Relaxed point defects in SiGa3Ni4 (Im-3m)

Each is one defect in a periodic cell, named by the atoms that it adds and removes. Nearby atoms may have rearranged, and its site needn't be the most stable one. Unless it was free, the lattice is the bulk crystal's, which may come from another functional.

One Ni vacancy (Ga24Ni31Si8), relaxed in r2SCAN:
63
Lattice="5.7082 5.7082 -5.7082 5.7082 5.7082 5.7082 5.7082 -5.7082 5.7082" pbc="T T T"
Ni 4.309 4.309 -4.275
Si 2.861 2.861 -2.852
Ga 5.763 5.763 -2.919
Ga 5.694 2.848 -2.843
Ni 7.135 4.319 -1.465
Ni 4.244 1.427 -1.389
Ni 7.13 1.433 -1.427
Ni 4.281 4.281 -1.427
Ni 7.144 7.144 -1.404
Ga 5.714 2.868 -0.012
Ga 8.557 2.866 -0.014
Si 5.701 5.701 -0.003
Ga 8.576 5.697 0.006
Ga 8.572 8.572 0.02
Ga 2.789 0.055 0.055
Ga 2.799 2.799 0.065
Ni 4.244 -1.389 1.427
Ni 7.13 -1.427 1.433
Ni 4.304 1.435 1.435
Ni 7.135 1.427 1.427
Ni 9.966 1.419 1.419
Ni 10.027 4.244 1.427
Ni 4.253 4.253 1.421
Ni 7.141 4.281 1.421
Ni 7.135 7.135 1.427
Ni 9.989 7.13 1.433
Ga 5.694 -2.843 2.848
Ga 2.799 0.065 2.799
Ga 11.482 2.799 2.799
Ga 5.698 5.698 2.834
Ga 8.574 5.694 2.848
Si 2.861 -2.852 2.861
Ga 5.714 -0.012 2.868
Ga 8.557 -0.014 2.866
Si 2.867 2.867 2.867
Ga 5.728 2.864 2.864
Si 8.565 2.861 2.861
Ga 11.405 5.714 2.868
Ni 10.027 1.427 4.244
Ni 4.309 -4.275 4.309
Ni 7.135 -1.465 4.319
Ni 4.281 -1.427 4.281
Ni 4.253 1.421 4.253
Ni 7.141 1.421 4.281
Ni 4.281 4.281 4.281
Ni 7.142 4.309 4.309
Ni 9.989 4.281 4.281
Ni 12.837 4.253 4.253
Ni 7.127 7.127 4.258
Si 5.701 -0.003 5.701
Ga 8.576 0.006 5.697
Ga 5.698 2.834 5.698
Ga 8.574 2.848 5.694
Ga 11.405 2.868 5.714
Si 5.695 5.695 5.695
Si 11.414 5.701 5.701
Ga 14.251 5.698 5.698
Ga 5.763 -2.919 5.763
Ni 7.144 -1.404 7.144
Ni 7.135 1.427 7.135
Ni 9.989 1.433 7.13
Ni 7.127 4.258 7.127
Ga 8.572 0.02 8.572
